Relaxed crystal structures

NbTeI3 (P2/c), relaxed in r2SCAN+rVV10:
{"group": "P2/c", "cell": {"a": 7.161, "b": 7.465, "c": 13.512, "beta": 81.49}, "sites": [["Nb", "4g", 0.0654, 0.1443, 0.3469], ["Te", "4g", 0.8238, 0.4156, 0.3023], ["I", "4g", 0.7404, 0.9379, 0.3074], ["I", "4g", 0.1509, 0.8117, 0.4551], ["I", "4g", 0.3642, 0.2955, 0.4295]]}

NbSeI3 (P2/c), relaxed in r2SCAN+rVV10:
{"group": "P2/c", "cell": {"a": 7.112, "b": 7.258, "c": 13.511, "beta": 80.73}, "sites": [["Nb", "4g", 0.0681, 0.1315, 0.3443], ["Se", "4g", 0.8471, 0.3871, 0.2966], ["I", "4g", 0.7408, 0.9121, 0.3092], ["I", "4g", 0.1533, 0.8032, 0.4602], ["I", "4g", 0.3729, 0.2957, 0.4151]]}

TaSI3 (P2/c), relaxed in r2SCAN+rVV10:
{"group": "P2/c", "cell": {"a": 7.136, "b": 7.156, "c": 13.469, "beta": 81.28}, "sites": [["Ta", "4g", 0.0683, 0.1202, 0.3432], ["S", "4g", 0.8666, 0.3655, 0.2914], ["I", "4g", 0.743, 0.8957, 0.3087], ["I", "4g", 0.1518, 0.7981, 0.4651], ["I", "4g", 0.3734, 0.2905, 0.4079]]}

ThI3F (Cmc21), relaxed in r2SCAN+rVV10:
{"group": "Cmc2_1", "cell": {"a": 11.699, "b": 8.184, "c": 7.511}, "sites": [["Th", "4a", 0, 0.0914, 0], ["F", "4a", 0, 0.1301, 0.6958], ["I", "8b", 0.1863, 0.1349, 0.3097], ["I", "4a", 0, 0.4522, 1.0131]]}

ThI3F (C2/m), relaxed in r2SCAN+rVV10:
{"group": "C2/m", "cell": {"a": 18.69, "b": 4.35, "c": 10.556, "beta": 118.57}, "sites": [["Th", "4i", 0.2096, 0, 0.8048], ["F", "4i", 0.2656, 0, 0.0734], ["I", "4i", 0.3352, 0, 0.4383], ["I", "4i", 0.3796, 0, 0.8589], ["I", "4i", 0.0397, 0, 0.7523]]}

ThI3F (C2/m), relaxed in r2SCAN+rVV10:
{"group": "C2/m", "cell": {"a": 15.997, "b": 4.167, "c": 12.93, "beta": 130.75}, "sites": [["Th", "4i", 0.1555, 0, 0.2362], ["F", "4i", 0.5892, 0, 0.141], ["I", "4i", 0.1101, 0, 0.9567], ["I", "4i", 0.8442, 0, 0.3159], ["I", "4i", 0.6173, 0, 0.4027]]}

ThI3F (C2/m), relaxed in r2SCAN+rVV10:
{"group": "C2/m", "cell": {"a": 22.852, "b": 4.104, "c": 9.207, "beta": 124.39}, "sites": [["Th", "4i", 0.1018, 0, 0.0021], ["F", "4i", 0.5583, 0, 0.0014], ["I", "4i", 0.066, 0, 0.2937], ["I", "4i", 0.7275, 0, 0.2665], ["I", "4i", 0.6096, 0, 0.7416]]}

ThCI3 (C2/m), relaxed in r2SCAN+rVV10:
{"group": "C2/m", "cell": {"a": 20.8, "b": 4.186, "c": 9.221, "beta": 121.28}, "sites": [["Th", "4i", 0.1017, 0, 0.0119], ["C", "4i", 0.5255, 0, -0.0166], ["I", "4i", 0.0561, 0, 0.3281], ["I", "4i", 0.7152, 0, 0.289], ["I", "4i", 0.6404, 0, 0.8047]]}

PaCI3 (C2/m), relaxed in r2SCAN+rVV10:
{"group": "C2/m", "cell": {"a": 20.576, "b": 4.081, "c": 9.093, "beta": 120.75}, "sites": [["Pa", "4i", 0.0951, 0, 0.0106], ["C", "4i", 0.5251, 0, -0.0212], ["I", "4i", 0.0569, 0, 0.3328], ["I", "4i", 0.7119, 0, 0.2843], ["I", "4i", 0.6389, 0, 0.8072]]}

ThI3F (C2/m), relaxed in rev-vdW-DF2:
{"group": "C2/m", "cell": {"a": 22.835, "b": 4.109, "c": 9.194, "beta": 124.44}, "sites": [["Th", "4i", 0.102, 0, 0.0021], ["F", "4i", 0.558, 0, 0.0016], ["I", "4i", 0.0663, 0, 0.2952], ["I", "4i", 0.728, 0, 0.2668], ["I", "4i", 0.6097, 0, 0.7411]]}

ThI3F (C2/m), relaxed in rev-vdW-DF2:
{"group": "C2/m", "cell": {"a": 15.98, "b": 4.174, "c": 12.874, "beta": 130.87}, "sites": [["Th", "4i", 0.1566, 0, 0.2373], ["F", "4i", 0.5888, 0, 0.1406], ["I", "4i", 0.1103, 0, 0.9555], ["I", "4i", 0.8452, 0, 0.3162], ["I", "4i", 0.6181, 0, 0.4048]]}
